Relaxed surfaces of Lu6Pt7Mg (R-3)

Miller indices refer to the conventional cell with roughly a = 12.7 Å, c = 5.7 Å. A slab's termination, or an adsorbate's site, needn't be the most stable one. Unless it was free, the lattice is the bulk crystal's, which may come from another functional.

A (4-3-11) slab (48 Lu, 8 Mg and 56 Pt atoms), relaxed in r2SCAN:
112
Lattice="12.1593 0 0 1.8091 16.4644 0 0 0 26.029" pbc="T T F"
Mg 11.708 15.259 7.917
Lu 0.622 2.638 8.184
Pt 5.513 4.888 8.223
Lu 1.551 10.972 8.214
Pt 6.292 13.172 8.203
Pt 7.459 0.291 8.505
Lu 3.429 6.72 8.476
Lu 4.197 14.954 8.471
Pt 8.213 8.764 8.628
Lu 5.157 2.167 8.742
Pt 10.426 4.19 8.767
Lu 6.017 10.449 8.806
Pt 11.396 12.558 8.816
Lu 8.012 5.992 9.003
Lu 8.832 14.085 9.017
Pt 0.036 0.045 9.08
Pt 1.182 8.389 9.164
Pt 2.786 3.954 9.307
Lu 9.729 1.601 9.417
Lu 10.709 9.767 9.388
Pt 3.701 12.197 9.417
Lu 12.554 5.645 9.738
Pt 6.526 15.945 9.73
Pt 5.66 7.717 9.803
Lu 13.532 13.78 9.975
Pt 7.413 3.29 10.186
Pt 8.352 11.494 10.237
Mg 2.382 1.118 10.38
Mg 3.325 9.396 10.434
Pt 10.252 7.149 10.631
Pt 11.141 15.335 10.638
Lu 5.195 4.97 10.844
Lu 6.092 13.206 10.842
Pt 12.143 2.718 10.878
Pt 13.03 11.003 10.929
Lu 7.031 0.599 11.157
Pt 2.79 6.558 11.205
Lu 7.95 8.863 11.268
Pt 3.729 14.855 11.25
Lu 9.77 4.355 11.444
Pt 4.684 2.238 11.544
Lu 10.655 12.565 11.521
Pt 5.599 10.502 11.627
Lu 11.743 0.06 11.845
Pt 7.576 6.117 11.893
Lu 12.707 8.297 11.851
Pt 8.449 14.355 11.941
Lu 2.297 3.854 12.105
Lu 3.207 12.074 12.226
Pt 9.453 1.617 12.332
Pt 10.43 9.83 12.342
Pt 12.165 5.496 12.589
Lu 4.998 7.816 12.588
Lu 5.98 16.037 12.559
Pt 13.022 13.743 12.785
Mg 7.002 3.327 12.979
Mg 7.871 11.623 13.05
Pt 1.851 1.207 13.244
Lu 9.875 7.135 13.441
Pt 2.708 9.454 13.44
Lu 10.702 15.377 13.47
Pt 4.443 5.12 13.687
Pt 5.42 13.333 13.697
Lu 11.666 2.876 13.803
Lu 12.576 11.096 13.924
Pt 6.424 0.595 14.088
Pt 7.297 8.833 14.136
Lu 2.166 6.653 14.178
Lu 3.13 14.891 14.184
Pt 9.274 4.448 14.402
Lu 4.218 2.385 14.508
Pt 10.189 12.712 14.485
Lu 5.103 10.595 14.585
Pt 11.144 0.095 14.779
Lu 6.923 6.087 14.761
Pt 12.083 8.392 14.824
Lu 7.842 14.351 14.872
Pt 1.843 3.947 15.1
Lu 8.781 1.744 15.186
Lu 9.678 9.98 15.185
Pt 2.73 12.232 15.151
Pt 4.621 7.801 15.398
Pt 5.541 16.079 15.391
Mg 11.548 5.555 15.595
Mg 12.491 13.832 15.649
Pt 6.521 3.456 15.792
Pt 7.46 11.66 15.843
Lu 1.341 1.17 16.054
Pt 9.213 7.233 16.226
Lu 2.319 9.305 16.291
Pt 10.156 15.469 16.299
Pt 11.172 2.754 16.611
Lu 4.164 5.183 16.641
Lu 5.144 13.349 16.612
Pt 12.087 10.997 16.722
Pt 1.532 6.561 16.865
Pt 2.678 14.905 16.949
Lu 6.04 0.865 17.012
Lu 6.861 8.958 17.026
Pt 3.477 2.393 17.213
Lu 8.856 4.501 17.223
Pt 4.447 10.76 17.262
Lu 9.715 12.783 17.287
Pt 6.66 6.186 17.401
Pt 7.414 14.659 17.524
Lu 11.444 8.23 17.552
Lu 12.485 16.461 17.558
Pt 8.581 1.778 17.826
Lu 1.162 3.978 17.815
Pt 9.36 10.062 17.806
Lu 2.092 12.313 17.845
Mg 4.974 16.155 18.112

A (01-12) slab (24 Lu, 4 Mg and 28 Pt atoms), relaxed in r2SCAN with the first 21 atoms held:
56
Lattice="7.5673 0 0 0 12.6677 0 0 0 26.0794" pbc="T T F"
Lu 0.796 4.569 10.918
Pt 6.038 2.796 11.277
Lu 2.277 8.984 11.311
Lu 3.874 0.885 11.593
Pt 7.514 7.265 11.583
Lu 5.232 5.449 12.096
Pt 1.593 11.737 12.106
Pt 3.069 3.538 12.412
Lu 6.829 10.018 12.378
Lu 0.743 1.765 12.772
Pt 4.627 8.199 12.826
Pt 6.071 0 13.253
Mg 2.287 6.334 13.253
Pt 7.515 4.469 13.679
Lu 3.831 10.903 13.734
Lu 5.313 2.65 14.128
Pt 1.506 9.13 14.093
Pt 2.982 0.931 14.4
Lu 6.91 7.219 14.41
Pt 4.628 5.403 14.923
Lu 0.7 11.783 14.913
Mg 3.802 6.378 7.892
Pt 7.434 0.073 8.064
Lu 5.431 10.886 8.157
Pt 1.544 4.697 8.304
Lu 6.957 2.744 8.456
Pt 3.135 9.068 8.656
Lu 0.774 7.28 8.763
Pt 4.73 0.846 9.019
Lu 2.222 11.812 9.139
Pt 6.017 5.394 9.365
Lu 3.747 3.542 9.509
Pt 0.012 9.905 9.663
Lu 5.295 8.109 10.035
Pt 1.503 1.8 10.088
Pt 2.998 6.336 10.542
Mg 6.84 0.007 10.573
Pt 4.5 10.842 10.821
Lu 2.276 3.64 15.188
Pt 6.1 9.898 15.294
Lu 3.764 8.105 15.535
Pt 0.06 1.808 15.647
Pt 1.594 6.313 15.908
Mg 5.297 12.663 15.961
Pt 2.992 10.846 16.419
Lu 6.882 4.658 16.606
Pt 4.584 2.784 16.851
Pt 5.931 7.349 17.068
Lu 0.808 8.969 17.058
Lu 2.411 0.82 17.283
Pt 7.445 11.801 17.504
Lu 3.626 5.416 17.718
Pt 1.475 3.352 17.823
Lu 5.196 10.093 17.947
Pt 3.24 8.14 18.16
Lu 6.727 1.699 18.262
